Relaxed structures from a DFT study of interstitial H in amorphous In-Zn oxide (In:Zn = 1:2)

They can include metastable forms and reference structures, such as a clean host or a free molecule. Learned potentials proposed many of the starting structures, and made any amorphous part.

A periodic cell (HIn24O84Zn48, charge -1), relaxed in r2SCAN:
157
Lattice="12.4766 0 0 0 12.4766 0 0 0 12.4766" pbc="T T T"
Zn 2.675 7.818 0.041
O 9.525 9.215 0.104
O 11.241 11.419 0.148
O 8.734 0.598 0.203
O 2.683 9.767 0.306
In 0.751 10.546 0.515
In 6.605 12.463 0.612
In 7.327 9.184 0.718
O 11.661 2.164 0.909
O 9.386 6.63 1.019
Zn 9.399 2.305 1.147
Zn 10.554 5.17 1.125
O 0.03 5.616 1.112
O 5.208 9.254 1.231
In 7.486 5.702 1.338
O 4.497 12.197 1.332
O 2.051 3.486 1.387
Zn 10.547 8.186 1.503
In 9.665 11.618 1.497
O 4.67 3.054 1.593
O 12.452 8.82 1.579
In 3.599 4.959 1.653
O 5.496 5.872 1.822
O 2.888 6.978 1.762
Zn 3.749 10.458 1.826
O 7.754 10.904 1.929
O 8.161 3.771 1.999
Zn 0.911 7.109 2.014
In 0.133 3.623 2.111
Zn 6.337 3.039 2.547
O 0.799 11.619 2.483
O 9.863 1.026 2.642
O 6.709 1.076 2.574
In 4.983 7.707 2.595
O 7.206 8.111 2.731
Zn 2.938 2.403 2.901
O 10.899 4.521 2.997
In 11.846 0.529 3.2
Zn 5.154 0.134 3.252
O 10.676 11.02 3.341
O 0.839 2.091 3.375
O 10.63 7.95 3.449
Zn 12.029 9.58 3.434
O 3.152 9.957 3.622
Zn 7.164 9.993 3.585
Zn 8.208 1.031 3.746
Zn 9.033 4.089 3.736
O 3.171 4.285 3.728
O 3.452 0.78 3.923
Zn 8.723 7.618 3.919
Zn 2.106 11.693 3.902
O 0.908 6.889 3.954
O 6.41 4.078 4.163
O 4.338 6.985 4.386
O 5.859 11.093 4.432
Zn 4.844 5.011 4.542
In 11.321 6.176 4.472
Zn 2.158 8.378 4.49
Zn 1.821 5.3 4.601
O 9.119 5.839 4.679
O 8.68 2.616 4.932
Zn 9.583 10.8 4.948
O 8.376 9.263 4.955
O 0.562 9.524 5.114
Zn 0.595 2.582 5.223
Zn 4.377 10.157 5.228
O 11.672 1.091 5.304
O 0.053 4.495 5.34
O 8.453 12.359 5.326
Zn 6.785 2.975 5.675
Zn 9.819 1.363 5.811
O 5.745 1.395 5.946
O 1.729 12.062 5.857
In 3.685 0.955 6.066
O 3.26 8.897 6.234
O 2.254 2.564 6.279
O 2.392 6.013 6.322
Zn 4.332 6.894 6.334
Zn 8.488 5.346 6.439
O 11.396 7.137 6.446
Zn 11.543 9.059 6.418
In 6.615 12.028 6.467
Zn 12.247 12.119 6.463
O 4.771 4.898 6.614
Zn 7.598 8.773 6.641
O 10.766 10.825 6.575
O 4.483 11.496 6.743
Zn 2.988 4.241 7
In 1.808 10.262 6.952
Zn 11.763 4.287 7.083
O 5.812 7.939 7.206
O 7.388 3.945 7.287
In 0.994 7.01 7.389
O 8.492 7.127 7.368
O 7.796 10.536 7.506
O 9.968 4.554 7.589
O 9.752 1.117 7.734
Zn 1.469 1.488 7.841
O 0.432 8.952 7.916
Zn 9.472 11.574 7.873
Zn 8.896 2.931 8.049
O 0.032 2.794 8.151
Zn 5.731 4.399 8.249
Zn 4.209 8.719 8.195
O 3.314 1.093 8.292
In 10.321 6.61 8.439
O 0.292 12.463 8.393
O 12.329 5.723 8.567
O 2.705 7.574 8.703
Zn 11.361 1.328 8.813
O 6.383 12.406 8.778
In 6.978 7.148 8.87
O 2.466 10.557 8.907
In 4.28 11.744 8.915
O 2.725 4.309 8.994
Zn 0.801 4.177 9.289
O 5.212 9.809 9.385
Zn 3.616 2.567 9.485
O 5.444 5.943 9.539
O 5.469 3.099 9.655
In 7.237 10.565 9.652
Zn 6.551 1.492 9.823
Zn 1.273 8.69 9.787
O 8.414 2.321 9.866
O 8.635 5.866 9.885
O 10.555 8.155 9.902
O 9.342 11.413 9.886
O 7.795 8.61 10.03
Zn 1.212 11.601 10.009
In 3.294 6.134 10.099
O 11.119 1.398 10.697
Zn 9.264 0.736 10.827
O 0.276 10.003 10.841
In 8.252 4.091 10.884
In 10.663 10.054 10.876
O 4.093 11.737 10.967
O 1.513 7.108 11.092
O 0.475 4.114 11.159
In 9.104 7.406 11.315
O 3.27 2.136 11.367
H 10.911 6.18 11.428
O 4.267 7.724 11.356
In 4.624 9.819 11.507
Zn 11.394 3.11 11.565
Zn 0.017 6.055 11.614
Zn 5.639 6.339 11.593
O 6.277 1.491 11.746
O 6.674 10.685 11.78
Zn 2.104 3.525 11.949
O 3.699 4.914 11.873
O 1.379 12.362 11.853
In 5.101 3.161 11.967
O 6.669 4.634 12.055
Zn 12.165 0.684 12.233
Zn 3.296 0.382 12.26
O 9.779 3.836 12.288
O 7.172 7.284 12.332

A periodic cell (HIn24O84Zn48, charge -1), relaxed in HSE06:
157
Lattice="12.4766 0 0 0 12.4766 0 0 0 12.4766" pbc="T T T"
Zn 2.702 7.815 0.043
O 9.52 9.191 0.079
O 8.729 0.6 0.204
O 11.224 11.404 0.158
O 2.669 9.765 0.306
In 0.741 10.543 0.515
In 6.601 12.455 0.613
In 7.32 9.175 0.712
O 11.666 2.174 0.898
O 9.371 6.62 1.013
Zn 9.401 2.308 1.138
Zn 10.553 5.175 1.125
O 0.027 5.614 1.112
O 5.203 9.228 1.235
In 7.494 5.681 1.301
O 4.505 12.178 1.335
O 2.05 3.51 1.401
Zn 10.547 8.171 1.484
In 9.658 11.635 1.502
O 4.676 3.07 1.578
O 12.45 8.821 1.574
In 3.614 4.957 1.657
O 5.513 5.87 1.779
O 2.893 6.961 1.76
Zn 3.749 10.436 1.82
O 7.762 10.895 1.907
O 8.169 3.777 1.995
Zn 0.915 7.101 2.017
In 0.127 3.622 2.1
Zn 6.341 3.028 2.537
O 0.78 11.639 2.484
O 9.875 1.027 2.635
O 6.713 1.065 2.57
In 5.02 7.68 2.59
O 7.214 8.122 2.719
Zn 2.921 2.425 2.928
O 10.914 4.528 2.996
Zn 5.149 0.129 3.247
In 11.838 0.529 3.21
O 10.651 11.027 3.339
O 0.817 2.101 3.369
O 10.629 7.936 3.437
Zn 11.991 9.58 3.422
O 3.133 9.984 3.624
Zn 7.167 9.994 3.574
Zn 8.214 1.033 3.744
Zn 9.039 4.09 3.736
O 3.174 4.304 3.728
O 3.453 0.791 3.937
Zn 8.725 7.618 3.917
Zn 2.093 11.712 3.906
O 0.904 6.913 3.958
O 6.41 4.043 4.162
O 4.446 6.965 4.386
O 5.859 11.087 4.433
In 11.321 6.18 4.475
Zn 2.099 8.445 4.491
Zn 4.862 4.993 4.558
Zn 1.824 5.327 4.601
O 9.13 5.838 4.685
O 8.695 2.61 4.929
O 8.365 9.258 4.956
Zn 9.572 10.798 4.962
O 0.525 9.566 5.109
Zn 0.593 2.59 5.219
Zn 4.364 10.163 5.219
O 11.676 1.08 5.301
O 0.051 4.504 5.34
O 8.442 12.359 5.329
Zn 6.798 2.958 5.677
Zn 9.82 1.345 5.815
O 1.73 12.051 5.876
O 5.746 1.382 5.966
In 3.695 0.952 6.073
O 3.241 8.896 6.215
O 2.264 2.555 6.27
O 2.388 6.017 6.325
Zn 4.335 6.896 6.324
Zn 8.498 5.349 6.45
O 11.404 7.133 6.45
Zn 11.556 9.06 6.43
In 6.604 12.02 6.464
Zn 12.239 12.1 6.46
O 4.767 4.895 6.622
O 10.75 10.818 6.59
Zn 7.598 8.777 6.65
O 4.48 11.494 6.747
Zn 2.984 4.244 7.004
In 1.828 10.265 6.965
Zn 11.766 4.306 7.09
O 5.806 7.942 7.225
O 7.391 3.941 7.285
In 1.003 7.008 7.396
O 8.488 7.126 7.383
O 7.779 10.548 7.508
O 9.972 4.565 7.608
O 9.758 1.126 7.74
Zn 1.472 1.476 7.82
O 0.46 8.948 7.905
Zn 9.46 11.579 7.885
O 0.047 2.803 8.141
Zn 8.894 2.936 8.056
Zn 4.215 8.719 8.21
O 3.317 1.091 8.295
Zn 5.734 4.396 8.252
In 10.321 6.612 8.441
O 0.293 12.464 8.388
O 12.334 5.735 8.566
O 2.715 7.565 8.701
Zn 11.378 1.339 8.809
O 6.376 12.4 8.795
In 6.977 7.151 8.873
O 2.471 10.559 8.908
In 4.28 11.748 8.92
O 2.728 4.316 8.999
Zn 0.804 4.185 9.288
O 5.208 9.824 9.392
Zn 3.612 2.566 9.496
O 5.455 5.948 9.541
O 5.461 3.095 9.658
In 7.225 10.563 9.653
Zn 6.548 1.495 9.835
Zn 1.27 8.685 9.795
O 8.409 2.333 9.876
O 8.64 5.869 9.89
O 10.534 8.158 9.886
O 9.336 11.4 9.896
O 7.783 8.614 10.018
Zn 1.201 11.59 10.01
In 3.305 6.138 10.097
O 11.121 1.397 10.692
Zn 9.271 0.734 10.828
O 0.254 10.001 10.84
In 8.272 4.101 10.88
In 10.649 10.043 10.879
O 4.075 11.723 10.963
O 1.53 7.108 11.09
O 0.485 4.113 11.156
In 9.094 7.412 11.301
O 4.276 7.737 11.341
O 3.27 2.145 11.38
H 10.908 6.206 11.43
In 4.624 9.823 11.504
Zn 11.404 3.107 11.564
Zn 0.032 6.053 11.616
Zn 5.634 6.33 11.602
O 6.254 1.474 11.756
O 6.662 10.674 11.785
O 3.719 4.925 11.868
O 1.364 12.348 11.862
In 5.106 3.158 11.964
Zn 2.117 3.545 11.964
O 6.684 4.614 12.038
Zn 12.146 0.669 12.235
Zn 3.29 0.377 12.251
O 9.786 3.841 12.276
O 7.176 7.282 12.321

A periodic cell (HIn24O84Zn48, charge +1), relaxed in r2SCAN:
157
Lattice="12.4766 0 0 0 12.4766 0 0 0 12.4766" pbc="T T T"
O 9.552 9.141 0.119
O 8.66 0.65 0.18
O 2.728 9.848 0.216
O 11.221 11.466 0.154
In 0.783 10.604 0.521
O 11.965 6.464 0.678
In 6.553 12.303 0.683
O 11.663 2.213 0.837
In 7.356 9.138 0.785
O 9.239 6.543 0.95
Zn 10.545 5.17 1.025
Zn 9.439 2.328 1.135
O 5.232 9.304 1.239
O 1.666 4.26 1.278
In 7.414 5.632 1.321
O 4.49 12.218 1.345
Zn 10.756 8.003 1.36
In 9.678 11.648 1.521
O 4.491 3.044 1.603
O 0.083 8.968 1.633
In 3.543 5.048 1.709
O 2.898 7.098 1.718
Zn 3.723 10.468 1.809
O 5.465 5.872 1.869
Zn 0.909 7.122 1.863
O 8.113 3.693 1.982
O 7.79 10.894 1.955
In 0.072 3.495 2.221
O 0.932 11.732 2.425
Zn 6.242 2.994 2.538
O 9.931 1.042 2.622
O 6.707 1.059 2.555
In 4.966 7.75 2.595
O 7.187 8.119 2.76
O 10.922 4.582 2.863
Zn 3.073 2.39 3.072
In 11.906 0.449 3.227
Zn 5.191 0.086 3.291
O 1.007 2.046 3.338
O 10.641 7.905 3.346
O 10.743 11.027 3.349
Zn 12.015 9.496 3.453
O 3.201 9.942 3.609
Zn 7.209 9.976 3.634
Zn 8.236 1.06 3.713
Zn 9.008 4.101 3.684
O 3.175 4.258 3.733
O 0.897 6.817 3.798
Zn 8.763 7.605 3.859
Zn 2.151 11.661 3.918
O 3.528 0.734 4.008
O 6.345 4.026 4.147
In 11.342 6.192 4.43
O 4.244 6.995 4.361
Zn 2.217 8.298 4.401
Zn 1.773 5.261 4.549
O 5.914 11.088 4.47
Zn 4.836 5.037 4.571
O 9.142 5.81 4.65
O 8.709 2.632 4.907
O 8.463 9.238 4.948
Zn 9.623 10.808 4.944
O 0.629 9.436 5.093
Zn 0.672 2.531 5.214
O 0.012 4.414 5.239
Zn 4.419 10.152 5.222
O 11.721 1.094 5.28
O 8.492 12.369 5.286
Zn 6.814 2.97 5.668
Zn 9.849 1.364 5.787
O 1.749 12.025 5.87
O 5.799 1.393 6.034
In 3.746 0.933 6.132
O 3.336 8.894 6.219
O 2.306 2.542 6.285
O 2.334 5.972 6.256
Zn 4.283 6.923 6.342
Zn 8.529 5.313 6.425
O 11.429 7.119 6.41
Zn 11.579 9.04 6.385
Zn 12.283 12.098 6.449
In 6.671 12.014 6.475
O 4.761 4.945 6.632
Zn 7.691 8.757 6.634
O 10.813 10.81 6.563
O 4.517 11.475 6.785
In 1.865 10.217 6.934
Zn 2.982 4.253 6.992
Zn 11.783 4.261 7.014
O 5.903 7.933 7.179
O 7.385 3.935 7.307
In 1.012 7.021 7.364
O 8.579 7.09 7.377
O 7.857 10.534 7.502
O 9.99 4.485 7.588
O 9.756 1.107 7.719
Zn 1.486 1.477 7.83
O 0.453 8.959 7.918
Zn 9.537 11.556 7.876
Zn 8.884 2.889 8.048
O 0.067 2.802 8.127
Zn 4.338 8.744 8.155
Zn 5.72 4.404 8.256
O 0.281 0.004 8.373
O 3.318 1.079 8.351
O 12.35 5.709 8.508
In 10.338 6.497 8.466
O 2.831 7.559 8.531
Zn 11.369 1.363 8.78
O 6.429 12.38 8.799
In 7.03 7.148 8.853
In 4.304 11.733 8.945
O 2.719 4.333 8.996
O 2.467 10.543 8.955
Zn 0.794 4.182 9.28
O 5.28 9.816 9.409
Zn 3.515 2.579 9.528
O 5.497 5.944 9.536
Zn 6.499 1.538 9.671
O 5.397 3.089 9.707
Zn 1.421 8.824 9.72
In 7.308 10.548 9.652
O 8.349 2.273 9.892
O 8.62 5.84 9.884
O 8.076 8.617 9.886
O 9.421 11.361 9.902
In 3.319 6.202 10.017
Zn 1.119 11.619 9.96
O 10.855 7.554 10.334
O 11.123 1.452 10.668
Zn 9.321 0.69 10.817
In 8.214 4.088 10.847
O 0.232 10.014 10.82
O 1.59 7.247 10.937
In 10.664 10.01 10.999
O 4.285 11.868 11.011
O 0.315 4.421 11.11
Zn 12.335 6.48 11.239
O 4.276 7.784 11.292
In 8.992 7.356 11.375
O 3.107 2.274 11.452
Zn 11.421 3.176 11.508
In 4.665 9.86 11.518
Zn 5.56 6.325 11.593
O 6.298 1.527 11.832
O 6.756 10.634 11.788
O 1.365 12.375 11.793
Zn 1.981 3.815 11.925
O 3.714 5.025 11.86
In 4.963 3.238 11.965
H 7.204 1.799 12.061
O 6.626 4.567 12.058
Zn 3.234 0.409 12.22
Zn 12.16 0.71 12.193
O 9.766 3.861 12.218
O 7.06 7.309 12.289
Zn 2.687 7.882 12.448

A periodic cell (HIn24O84Zn48, charge +1), relaxed in HSE06:
157
Lattice="12.4766 0 0 0 12.4766 0 0 0 12.4766" pbc="T T T"
O 9.562 9.124 0.067
O 8.652 0.678 0.192
O 2.709 9.839 0.225
O 11.199 11.504 0.215
In 0.779 10.616 0.545
O 12.006 6.44 0.701
In 6.539 12.294 0.686
O 11.653 2.248 0.836
In 7.362 9.129 0.756
O 9.253 6.546 0.892
Zn 10.547 5.175 1.032
Zn 9.446 2.358 1.133
O 5.233 9.277 1.244
O 1.729 4.133 1.314
In 7.44 5.64 1.265
Zn 10.762 7.979 1.331
O 4.5 12.194 1.355
O 4.518 3.057 1.586
O 0.063 8.987 1.628
In 9.643 11.713 1.559
In 3.561 5.04 1.702
O 5.479 5.887 1.745
O 2.896 7.07 1.717
Zn 3.727 10.44 1.808
Zn 0.913 7.157 1.891
O 7.787 10.885 1.925
O 8.13 3.729 1.97
In 0.071 3.498 2.225
O 0.889 11.753 2.44
Zn 6.262 2.988 2.512
O 6.712 1.045 2.556
O 9.934 1.079 2.639
In 5.01 7.711 2.58
O 7.221 8.114 2.712
O 10.944 4.593 2.862
Zn 3.052 2.424 3.067
Zn 5.183 0.087 3.296
In 11.881 0.456 3.257
O 0.974 2.045 3.346
O 10.637 7.888 3.326
Zn 11.929 9.523 3.429
O 10.682 11.061 3.361
O 3.153 9.986 3.607
Zn 7.197 9.963 3.607
Zn 8.227 1.076 3.735
Zn 8.982 4.106 3.7
O 3.2 4.288 3.726
O 0.903 6.882 3.832
Zn 8.765 7.606 3.859
Zn 2.132 11.709 3.923
O 3.523 0.761 4.01
O 6.382 3.976 4.142
In 11.345 6.2 4.434
O 4.488 6.947 4.37
Zn 2.065 8.454 4.416
Zn 1.801 5.31 4.536
O 5.897 11.063 4.467
Zn 4.896 5.008 4.587
O 9.155 5.813 4.653
O 8.723 2.629 4.924
O 8.434 9.234 4.944
Zn 9.591 10.808 4.98
O 0.523 9.556 5.083
Zn 0.677 2.537 5.216
O 0.035 4.431 5.216
Zn 4.39 10.133 5.209
O 11.724 1.078 5.298
O 8.466 12.373 5.303
Zn 6.815 2.941 5.686
Zn 9.85 1.348 5.802
O 1.757 12.023 5.904
O 5.788 1.36 6.042
In 3.744 0.92 6.135
O 3.254 8.867 6.149
O 2.319 2.53 6.281
O 2.361 5.977 6.251
Zn 4.286 6.926 6.316
Zn 8.531 5.314 6.429
O 11.448 7.123 6.405
Zn 11.581 9.048 6.413
Zn 12.272 12.059 6.448
In 6.642 11.987 6.47
O 4.773 4.926 6.636
Zn 7.692 8.753 6.648
O 10.774 10.806 6.597
O 4.492 11.448 6.791
Zn 2.993 4.252 6.987
Zn 11.809 4.264 7
In 1.905 10.236 6.978
O 5.895 7.939 7.207
O 7.388 3.93 7.306
In 1.04 7.02 7.352
O 8.587 7.085 7.379
O 7.832 10.544 7.506
O 10.007 4.482 7.576
O 9.76 1.118 7.734
Zn 1.489 1.448 7.808
O 0.491 8.953 7.9
Zn 9.504 11.577 7.892
Zn 8.888 2.9 8.049
O 0.083 2.79 8.111
Zn 4.361 8.694 8.22
Zn 5.724 4.41 8.266
O 3.32 1.064 8.351
O 12.389 5.681 8.442
In 10.357 6.457 8.446
O 0.282 12.463 8.376
O 2.845 7.542 8.528
Zn 11.389 1.361 8.78
O 6.407 12.372 8.813
In 7.045 7.132 8.853
O 2.737 4.326 8.996
O 2.464 10.535 8.989
In 4.3 11.729 8.957
Zn 0.814 4.176 9.262
O 5.272 9.828 9.43
Zn 3.53 2.57 9.525
O 5.495 5.96 9.538
Zn 6.504 1.532 9.683
O 5.404 3.084 9.713
Zn 1.371 8.818 9.736
In 7.287 10.542 9.653
O 8.343 2.294 9.894
O 8.581 5.829 9.859
O 8.079 8.625 9.852
O 9.379 11.398 9.924
In 3.324 6.195 10.016
Zn 1.104 11.612 9.976
O 10.872 7.385 10.301
O 11.133 1.446 10.67
Zn 9.31 0.742 10.824
In 8.216 4.1 10.843
O 0.168 10.027 10.833
O 1.595 7.245 10.929
O 4.265 11.845 11.017
O 0.346 4.388 11.099
In 10.629 10.158 11.072
Zn 12.355 6.435 11.253
In 9.019 7.364 11.317
O 4.277 7.793 11.285
O 3.134 2.26 11.45
Zn 11.42 3.181 11.498
In 4.656 9.857 11.527
Zn 5.559 6.334 11.608
O 6.297 1.516 11.844
O 3.71 5.019 11.846
O 6.743 10.63 11.791
O 1.348 12.366 11.818
Zn 2.001 3.795 11.934
In 4.972 3.242 11.956
O 6.635 4.554 12.042
H 7.203 1.772 12.076
Zn 3.231 0.404 12.216
Zn 12.157 0.73 12.223
O 9.771 3.879 12.193
O 7.092 7.32 12.24
Zn 2.702 7.87 12.447

A periodic cell (HIn24O84Zn48, charge +1), relaxed in r2SCAN:
157
Lattice="12.4766 0 0 0 12.4766 0 0 0 12.4766" pbc="T T T"
O 9.519 9.112 0.145
O 8.773 0.585 0.203
O 2.729 9.875 0.229
O 11.224 11.39 0.164
In 0.765 10.578 0.502
In 6.712 0.005 0.644
O 11.913 6.46 0.673
O 11.696 2.216 0.809
In 7.335 9.186 0.798
Zn 10.512 5.143 1.031
O 9.206 6.519 0.985
Zn 9.401 2.304 1.125
O 5.211 9.297 1.243
O 1.594 4.424 1.282
In 7.378 5.634 1.36
Zn 10.748 7.991 1.365
H 4.235 0.447 1.502
O 4.43 2.97 1.632
O 0.104 8.937 1.633
In 9.717 11.597 1.56
O 4.717 12.09 1.59
In 3.539 5.029 1.717
O 2.916 7.102 1.728
Zn 0.906 7.047 1.832
Zn 3.689 10.4 1.854
O 8.104 3.691 1.996
O 5.458 5.808 2.03
O 7.805 10.911 1.986
In 0.078 3.48 2.209
O 0.989 11.741 2.389
Zn 6.234 3.001 2.532
O 9.99 1.032 2.619
O 6.779 1.095 2.605
In 4.969 7.74 2.604
O 7.173 8.125 2.779
O 10.927 4.563 2.866
In 11.955 0.432 3.224
Zn 3.085 2.389 3.166
O 1.031 2.054 3.346
O 10.636 7.897 3.345
O 10.801 11.005 3.376
Zn 12.047 9.438 3.462
Zn 5.436 0.178 3.653
Zn 8.33 1.072 3.727
Zn 9.025 4.088 3.678
O 3.167 4.264 3.749
O 3.223 9.915 3.658
Zn 7.259 9.962 3.65
O 0.879 6.786 3.771
Zn 8.759 7.589 3.862
Zn 2.188 11.638 3.908
O 3.574 0.695 3.994
O 6.319 3.998 4.163
In 11.334 6.177 4.42
O 4.192 7.031 4.375
Zn 2.259 8.222 4.396
Zn 4.84 5.06 4.559
Zn 1.75 5.251 4.552
O 9.133 5.797 4.65
O 5.99 11.006 4.594
O 8.743 2.639 4.929
O 8.502 9.209 4.978
Zn 9.643 10.796 4.952
O 0.662 9.371 5.103
Zn 0.66 2.531 5.227
O 11.736 1.086 5.272
O 0.004 4.403 5.256
Zn 4.448 10.111 5.266
O 8.518 12.357 5.303
Zn 6.819 2.919 5.646
O 5.796 1.279 5.783
Zn 9.871 1.356 5.81
O 1.757 12.002 5.851
In 3.714 0.898 6.138
O 2.317 5.997 6.247
O 2.314 2.536 6.282
O 3.371 8.882 6.278
Zn 8.52 5.281 6.418
Zn 4.292 6.931 6.356
O 11.416 7.092 6.39
Zn 11.56 9.008 6.378
Zn 12.288 12.079 6.421
In 6.701 11.992 6.538
O 4.755 4.967 6.63
O 10.828 10.788 6.569
Zn 7.699 8.737 6.651
O 4.513 11.482 6.804
In 1.851 10.176 6.909
Zn 2.972 4.274 6.958
Zn 11.748 4.266 7.018
O 5.907 7.937 7.208
O 7.361 3.897 7.268
In 0.971 7.008 7.361
O 8.566 7.054 7.404
O 7.875 10.507 7.542
O 9.959 4.457 7.609
O 9.737 1.083 7.724
Zn 1.481 1.485 7.852
O 0.425 8.949 7.919
Zn 9.562 11.532 7.897
O 0.065 2.808 8.121
Zn 8.834 2.865 8.073
Zn 5.731 4.399 8.246
Zn 4.325 8.732 8.19
O 0.237 0.019 8.325
O 3.313 1.094 8.368
O 12.307 5.714 8.519
In 10.284 6.441 8.522
O 2.785 7.574 8.564
Zn 11.343 1.389 8.769
O 6.409 12.389 8.805
In 7.021 7.126 8.874
O 2.437 10.55 8.931
In 4.29 11.716 8.936
O 2.683 4.394 8.957
Zn 0.771 4.191 9.281
Zn 3.557 2.691 9.429
O 5.26 9.822 9.443
O 5.461 5.946 9.53
O 5.423 3.096 9.689
Zn 1.426 8.776 9.711
In 7.298 10.542 9.676
Zn 0.944 11.504 9.847
Zn 6.458 1.446 9.912
O 8.329 2.245 9.88
O 8.558 5.771 9.946
O 8.039 8.594 9.937
O 9.414 11.334 9.917
In 3.307 6.208 10.031
O 10.788 7.54 10.361
O 11.073 1.467 10.645
Zn 9.267 0.697 10.799
O 0.189 9.921 10.801
In 8.107 3.988 10.927
O 1.577 7.219 10.979
In 10.618 9.933 10.999
O 4.238 11.875 11.021
O 0.248 4.454 11.092
Zn 12.293 6.494 11.239
O 2.979 2.415 11.332
O 4.263 7.794 11.296
In 8.931 7.301 11.423
Zn 11.383 3.18 11.499
Zn 2.923 0.547 11.579
Zn 5.552 6.326 11.577
In 4.668 9.875 11.553
O 1.188 12.323 11.654
O 6.736 10.69 11.809
O 6.191 1.542 11.852
Zn 1.926 3.957 11.931
O 3.718 5.018 11.892
In 4.944 3.178 11.982
O 6.553 4.608 12.107
Zn 12.023 0.673 12.176
O 9.727 3.829 12.238
O 7.006 7.326 12.358
Zn 2.685 7.89 12.465

A periodic cell (HIn24O84Zn48, charge +1), relaxed in HSE06:
157
Lattice="12.4766 0 0 0 12.4766 0 0 0 12.4766" pbc="T T T"
O 9.517 9.101 0.122
O 8.767 0.59 0.211
O 2.72 9.875 0.236
O 11.212 11.395 0.191
In 0.765 10.587 0.512
In 6.716 0.001 0.644
O 11.927 6.454 0.68
O 11.687 2.225 0.805
In 7.325 9.178 0.79
Zn 10.507 5.154 1.039
O 9.198 6.517 0.958
Zn 9.405 2.312 1.124
O 5.206 9.268 1.244
O 1.622 4.356 1.29
In 7.384 5.624 1.328
Zn 10.75 7.983 1.353
H 4.249 0.431 1.496
O 4.437 2.978 1.623
O 0.098 8.951 1.623
In 9.707 11.62 1.578
O 4.728 12.078 1.593
In 3.544 5.022 1.711
O 2.915 7.08 1.711
Zn 0.907 7.069 1.844
Zn 3.699 10.379 1.852
O 8.114 3.708 1.998
O 5.468 5.801 1.988
O 7.812 10.898 1.968
In 0.078 3.47 2.199
O 0.966 11.748 2.405
Zn 6.241 3.002 2.527
O 9.996 1.033 2.625
O 6.779 1.089 2.604
In 4.99 7.709 2.592
O 7.176 8.126 2.769
O 10.949 4.564 2.861
In 11.942 0.428 3.244
Zn 3.073 2.396 3.16
O 1.008 2.052 3.343
O 10.64 7.888 3.334
O 10.78 11.014 3.382
Zn 12.031 9.448 3.45
Zn 5.429 0.165 3.641
Zn 7.255 9.957 3.643
Zn 8.326 1.077 3.734
Zn 9.035 4.091 3.685
O 3.163 4.273 3.739
O 3.216 9.938 3.662
O 0.883 6.806 3.777
Zn 8.766 7.592 3.863
Zn 2.178 11.651 3.92
O 3.576 0.706 4.003
O 6.312 3.987 4.161
In 11.344 6.185 4.417
O 4.228 7.032 4.365
Zn 2.254 8.252 4.407
Zn 1.75 5.266 4.548
Zn 4.833 5.042 4.568
O 5.994 11.005 4.595
O 9.151 5.799 4.653
O 8.749 2.637 4.93
O 8.493 9.208 4.977
Zn 9.634 10.797 4.973
O 0.651 9.399 5.097
Zn 0.659 2.534 5.223
O 11.735 1.075 5.277
O 0.005 4.405 5.25
Zn 4.441 10.122 5.262
O 8.509 12.36 5.311
Zn 6.821 2.922 5.648
O 5.798 1.279 5.815
Zn 9.867 1.348 5.818
O 1.754 11.992 5.872
In 3.725 0.902 6.141
O 2.314 5.997 6.245
O 2.324 2.528 6.274
Zn 4.299 6.93 6.348
O 3.365 8.882 6.269
Zn 8.537 5.293 6.428
O 11.44 7.088 6.374
Zn 11.58 9.006 6.38
Zn 12.279 12.068 6.431
In 6.691 11.992 6.539
O 4.75 4.962 6.63
O 10.816 10.779 6.585
Zn 7.71 8.743 6.665
O 4.513 11.488 6.804
In 1.864 10.172 6.913
Zn 2.966 4.278 6.963
Zn 11.752 4.282 7.018
O 5.911 7.936 7.221
O 7.364 3.906 7.264
In 0.977 7.003 7.357
O 8.58 7.058 7.424
O 7.861 10.523 7.546
O 9.965 4.463 7.626
O 9.741 1.095 7.735
Zn 1.484 1.473 7.833
O 0.449 8.939 7.906
Zn 9.55 11.54 7.907
O 0.078 2.812 8.108
Zn 8.826 2.873 8.079
Zn 5.734 4.403 8.247
Zn 4.33 8.726 8.2
O 0.236 0.022 8.33
O 3.315 1.093 8.364
O 12.312 5.715 8.5
In 10.283 6.423 8.542
O 2.794 7.559 8.555
Zn 11.358 1.402 8.768
O 6.399 12.384 8.819
In 7.025 7.127 8.874
O 2.434 10.547 8.926
In 4.284 11.717 8.934
O 2.69 4.394 8.962
Zn 0.776 4.199 9.269
Zn 3.561 2.686 9.437
O 5.252 9.835 9.444
O 5.467 5.957 9.526
O 5.421 3.098 9.691
Zn 1.412 8.773 9.71
In 7.282 10.54 9.677
Zn 0.941 11.496 9.847
Zn 6.452 1.452 9.918
O 8.319 2.263 9.892
O 8.543 5.774 9.949
O 8.02 8.598 9.931
O 9.396 11.336 9.932
In 3.313 6.212 10.025
O 10.783 7.486 10.356
O 11.072 1.467 10.645
Zn 9.264 0.713 10.803
O 0.155 9.928 10.8
In 8.12 4.003 10.928
O 1.584 7.22 10.968
In 10.604 9.984 11.034
O 4.202 11.854 11.01
O 0.261 4.439 11.085
Zn 12.304 6.484 11.247
O 2.996 2.406 11.336
O 4.268 7.806 11.279
In 8.93 7.313 11.406
Zn 11.382 3.182 11.5
In 4.661 9.878 11.548
Zn 2.912 0.544 11.591
Zn 5.552 6.326 11.572
O 1.177 12.315 11.666
O 6.72 10.682 11.814
O 6.159 1.519 11.859
Zn 1.94 3.951 11.926
O 3.728 5.019 11.879
In 4.95 3.176 11.981
O 6.563 4.592 12.097
Zn 12.013 0.674 12.18
O 9.729 3.838 12.231
O 7.013 7.326 12.347
Zn 2.704 7.889 12.455
